Relaxed surfaces of Al2TiO5 (Cmcm)

Miller indices refer to the conventional cell with roughly a = 3.6 Å, b = 9.4 Å, c = 9.8 Å. A slab's termination, or an adsorbate's site, needn't be the most stable one. Unless it was free, the lattice is the bulk crystal's, which may come from another functional.

A (011) slab (16 Al, 40 O and 8 Ti atoms), relaxed in r2SCAN:
64
Lattice="3.5921 0 0 0 13.4495 0 0 0 28.331" pbc="T T F"
O 0 13.349 7.506
O 1.796 2.279 7.829
Ti 1.796 0.522 7.995
Al 0 11.558 8.219
O 1.796 11.765 8.259
O 0 9.744 8.379
Al 1.796 3.697 8.897
O 1.796 5.577 8.937
O 0 3.91 9.178
Al 0 5.842 9.481
O 1.796 0.372 9.787
O 0 7.553 10.142
Ti 0 9.416 10.087
O 0 11.675 10.075
Al 1.796 11.93 10.321
O 1.796 9.956 10.747
O 1.796 3.048 10.757
Ti 0 3.55 11.3
O 0 5.392 11.279
Al 1.796 1.063 11.459
O 0 1.455 11.665
Al 0 7.091 12.008
O 1.796 12.709 11.954
O 1.796 7.261 12.439
O 0 8.989 12.383
Al 1.796 9.251 12.773
O 0 3.543 13.094
O 1.796 1.352 13.389
Al 0 1.684 13.619
O 1.796 10.843 13.706
Ti 1.796 12.656 13.796
O 0 6.282 14.043
O 0 13.205 14.288
Ti 1.796 6.832 14.535
O 1.796 8.644 14.625
Al 0 4.354 14.712
O 1.796 4.686 14.942
O 0 2.495 15.237
Al 1.796 10.236 15.558
O 0 10.498 15.948
O 1.796 12.226 15.892
Al 0 12.397 16.323
O 1.796 6.778 16.377
O 0 4.583 16.666
Al 1.796 4.975 16.872
Ti 0 2.488 17.031
O 0 0.646 17.052
O 1.796 2.99 17.574
O 1.796 9.532 17.584
Al 1.796 7.558 18.01
Ti 0 10.072 18.244
O 0 11.934 18.189
O 0 7.813 18.256
O 1.796 5.666 18.544
Al 0 0.197 18.85
O 0 2.128 19.153
O 1.796 0.461 19.394
Al 1.796 2.341 19.434
O 0 9.744 19.952
O 1.796 7.723 20.072
Al 0 7.929 20.112
Ti 1.796 5.516 20.336
O 1.796 3.759 20.502
O 0 6.138 20.825

A (110) slab (16 Al, 40 O and 8 Ti atoms), relaxed in r2SCAN:
64
Lattice="5.0067 0 0 0 9.6707 0 0 0 26.8547" pbc="T T F"
O 1.265 0.694 7.365
O 1.265 4.142 7.365
O 1.891 7.253 7.716
Ti 2.109 2.418 7.805
Al 2.556 5.359 8.074
Al 2.556 9.147 8.074
O 3.478 1.145 8.181
O 3.478 3.691 8.181
O 4.24 5.944 8.408
O 4.24 8.562 8.408
Al 0.048 0.558 8.824
Al 0.048 4.278 8.824
Ti 0.461 7.253 8.912
O 0.881 2.418 9.224
O 1.487 5.445 9.5
O 1.487 9.061 9.5
O 4.72 0.653 10.685
O 4.72 4.182 10.685
O 0.379 7.253 10.926
Ti 0.827 2.418 11.179
Al 1.2 5.377 11.305
Al 1.2 9.129 11.305
O 2.04 1.132 11.639
O 2.04 3.704 11.639
O 2.825 5.967 11.899
O 2.825 8.539 11.899
Al 3.666 0.542 12.215
Al 3.666 4.294 12.215
Ti 4.053 7.253 12.335
O 4.482 2.418 12.556
O 0.145 5.476 12.799
O 0.145 9.03 12.799
O 3.426 0.64 14.056
O 3.426 4.195 14.056
O 4.095 7.253 14.299
Ti 4.525 2.418 14.519
Al 4.911 5.377 14.64
Al 4.911 9.129 14.64
O 0.746 1.131 14.955
O 0.746 3.704 14.955
O 1.531 5.967 15.216
O 1.531 8.539 15.216
Al 2.37 0.542 15.55
Al 2.37 4.294 15.55
Ti 2.743 7.253 15.676
O 3.191 2.418 15.928
O 3.857 5.489 16.17
O 3.857 9.017 16.17
O 2.083 0.61 17.355
O 2.083 4.225 17.355
O 2.689 7.253 17.631
Ti 3.109 2.418 17.943
Al 3.522 5.393 18.031
Al 3.522 9.113 18.031
O 4.337 1.109 18.447
O 4.337 3.726 18.447
O 0.092 5.98 18.674
O 0.092 8.526 18.674
Al 1.014 0.523 18.781
Al 1.014 4.312 18.781
Ti 1.461 7.253 19.05
O 1.679 2.418 19.138
O 2.306 5.529 19.49
O 2.306 8.977 19.49

A (201) slab (24 Al, 60 O and 12 Ti atoms), relaxed in r2SCAN:
96
Lattice="9.347 0 0 -4.6735 9.836 0 0 0 25.492" pbc="T T F"
O 1.96 9.108 6.802
O 7.005 2.457 6.999
Al 6.507 0.863 7.336
O 2.403 5.855 7.717
O -2.491 7.476 7.796
Ti 1.722 7.55 7.839
O 0.06 7.178 7.97
O -0.324 4.571 8.149
Al -1.37 6.129 8.303
Al 1.409 4.607 8.506
O 6.61 4.833 8.534
Ti 7.614 3.25 8.551
O 2.152 2.981 8.762
O -4.302 9.55 9.017
O 6.568 0.942 9.063
O -0.337 2.014 9.08
Al 1.389 1.312 9.202
O 2.791 0.08 9.312
Ti -2.891 8.213 9.312
Al 8.245 0.437 9.56
O 2.412 7.91 9.589
O 5.035 6.972 9.849
O -1.737 6.544 10.011
Al 5.954 5.42 10.143
Al 3.378 6.339 10.089
O 4.267 4.683 10.193
O 1.788 5.168 10.166
O 6.91 3.141 10.456
Ti 3.019 3.348 10.497
O 4.275 2.064 10.668
Al 5.995 1.506 10.867
O 1.753 1.65 10.912
Al 3.327 0.371 11.075
O 0.436 9.691 11.145
O 7.669 0.263 11.18
Ti 1.709 8.4 11.405
O -2.182 8.495 11.503
O 0.424 7.172 11.696
Al -1.341 6.679 11.78
O 2.939 6.714 11.783
O 6.417 5.448 11.918
Al 1.299 5.495 11.946
O -0.445 4.954 11.977
Ti 7.591 3.67 12.236
O 2.28 3.755 12.257
O -0.428 2.419 12.517
Al 1.299 1.835 12.624
O 6.397 1.887 12.616
O 2.95 0.737 12.876
Al 8.048 0.788 12.868
O 0.428 0.204 12.975
O 2.394 8.705 13.235
Ti -2.917 8.79 13.256
Al 3.374 6.965 13.546
O 5.118 7.505 13.515
O -1.743 7.012 13.574
O 1.735 5.745 13.709
Al 6.015 5.781 13.712
O 4.25 5.287 13.796
O 6.855 3.965 13.989
Ti 2.965 4.059 14.087
O 1.678 2.361 14.312
O 4.237 2.768 14.347
Al 6.02 2.253 14.417
O 7.594 0.974 14.58
Al 3.352 1.118 14.625
O 5.072 0.56 14.824
Ti 1.655 9.112 14.995
O -2.237 9.319 15.036
Al -1.281 7.039 15.349
O 2.885 7.292 15.326
O 0.407 7.777 15.299
Al 1.296 6.121 15.403
O 6.411 5.916 15.481
O -0.361 5.487 15.643
Al 1.102 2.186 15.932
O 2.261 4.55 15.903
O 6.556 2.544 16.18
Ti -1.782 4.246 16.18
Al 7.958 1.312 16.29
O 0.337 0.61 16.412
O 2.779 1.681 16.429
O -0.372 2.91 16.475
O 2.521 9.479 16.73
Ti -2.94 9.209 16.941
O -1.936 7.626 16.958
Al 3.264 7.853 16.986
Al 6.044 6.331 17.189
O 4.998 7.889 17.343
O 4.614 5.282 17.522
Ti 2.951 4.91 17.653
O -2.182 4.984 17.696
O 2.271 6.604 17.775
Al 2.84 1.761 18.156
O 2.342 0.167 18.493
O 2.713 3.352 18.69

A (010) slab (12 Al, 30 O and 6 Ti atoms), relaxed in r2SCAN:
48
Lattice="3.5921 0 0 0 9.6707 0 0 0 27.8885" pbc="T T F"
O 0 0.981 7.34
O 0 3.854 7.34
Ti 0 2.418 8.364
Al 0 5.264 8.414
Al 0 9.242 8.414
O 1.796 5.54 8.603
O 1.796 8.966 8.603
O 0 7.253 9.079
O 1.796 2.418 9.319
O 0 0.616 9.923
O 0 4.219 9.923
Ti 1.796 7.253 9.871
Al 1.796 0.662 10.318
Al 1.796 4.174 10.318
O 1.796 5.941 11.151
O 1.796 8.565 11.151
O 1.796 1.154 12.058
O 1.796 3.682 12.058
Al 1.796 5.366 12.891
Al 1.796 9.14 12.891
O 0 5.474 13.346
O 0 9.032 13.346
Ti 1.796 2.418 13.396
O 1.796 7.253 13.753
O 0 2.418 14.136
O 1.796 0.639 14.542
O 1.796 4.197 14.542
Ti 0 7.253 14.493
Al 0 0.531 14.998
Al 0 4.305 14.998
O 0 5.989 15.83
O 0 8.517 15.83
O 0 1.106 16.737
O 0 3.73 16.737
Al 0 5.497 17.57
Al 0 9.009 17.57
Ti 0 2.418 18.017
O 1.796 5.452 17.965
O 1.796 9.054 17.965
O 0 7.253 18.569
O 1.796 2.418 18.809
O 0 0.705 19.285
O 0 4.131 19.285
Al 1.796 0.429 19.474
Al 1.796 4.407 19.474
Ti 1.796 7.253 19.524
O 1.796 5.817 20.548
O 1.796 8.689 20.548

A (100) slab (24 Al, 60 O and 12 Ti atoms), relaxed in r2SCAN:
96
Lattice="9.347 0 0 0 9.6707 0 0 0 23.6803" pbc="T T F"
O 8.964 1.123 7.175
O 8.964 3.712 7.175
O 0.383 5.958 7.175
O 0.383 8.548 7.175
O 6.597 0.7 7.302
O 6.597 4.135 7.302
O 2.75 5.536 7.302
O 2.75 8.971 7.302
O 2.072 2.418 7.364
Ti 7.542 2.418 7.396
Ti 1.804 7.253 7.396
O 7.275 7.253 7.364
Al 1.302 0.555 7.454
Al 1.302 4.281 7.454
Al 8.045 5.39 7.454
Al 8.045 9.116 7.454
O 4.251 1.124 9.049
Ti 2.928 2.418 9.031
O 4.251 3.712 9.049
O 5.096 5.959 9.049
Ti 6.419 7.253 9.031
O 5.096 8.547 9.049
Al 5.988 0.536 9.101
Al 5.988 4.3 9.101
Al 3.359 5.371 9.101
Al 3.359 9.135 9.101
O 1.738 0.619 9.184
O 6.923 2.418 9.159
O 1.738 4.217 9.184
O 7.609 5.454 9.184
O 2.424 7.253 9.159
O 7.609 9.052 9.184
O 6.412 0.653 10.928
O 2.212 2.418 10.916
O 6.412 4.182 10.928
O 2.935 5.488 10.928
O 7.135 7.253 10.916
O 2.935 9.018 10.928
Al 1.314 0.545 10.967
O 8.929 1.13 10.965
Ti 7.63 2.418 10.996
O 8.929 3.705 10.965
Al 1.314 4.29 10.967
Al 8.033 5.381 10.967
O 0.418 5.966 10.965
Ti 1.717 7.253 10.996
O 0.418 8.54 10.965
Al 8.033 9.125 10.967
Al 5.987 0.545 12.714
O 4.255 1.13 12.715
Ti 2.956 2.418 12.685
O 4.255 3.705 12.715
Al 5.987 4.29 12.714
Al 3.36 5.381 12.714
O 5.092 5.966 12.715
Ti 6.391 7.253 12.685
O 5.092 8.54 12.715
Al 3.36 9.125 12.714
O 1.739 0.653 12.752
O 6.886 2.418 12.764
O 1.739 4.182 12.752
O 7.608 5.488 12.752
O 2.461 7.253 12.764
O 7.608 9.018 12.752
O 6.411 0.619 14.496
O 2.249 2.418 14.522
O 6.411 4.217 14.496
O 2.936 5.454 14.496
O 7.098 7.253 14.522
O 2.936 9.052 14.496
Al 1.314 0.536 14.579
O 8.925 1.124 14.631
Ti 7.601 2.418 14.649
O 8.925 3.712 14.631
Al 1.314 4.3 14.579
Al 8.033 5.371 14.579
O 0.422 5.959 14.631
Ti 1.746 7.253 14.649
O 0.422 8.547 14.631
Al 8.033 9.135 14.579
Al 5.976 0.555 16.226
Al 5.976 4.281 16.226
Al 3.371 5.39 16.226
Al 3.371 9.116 16.226
Ti 2.869 2.418 16.285
O 6.746 2.418 16.316
O 2.601 7.253 16.316
Ti 6.478 7.253 16.285
O 1.924 0.7 16.378
O 1.924 4.135 16.378
O 7.423 5.536 16.378
O 7.423 8.971 16.378
O 4.29 1.123 16.505
O 4.29 3.712 16.505
O 5.057 5.958 16.505
O 5.057 8.548 16.505
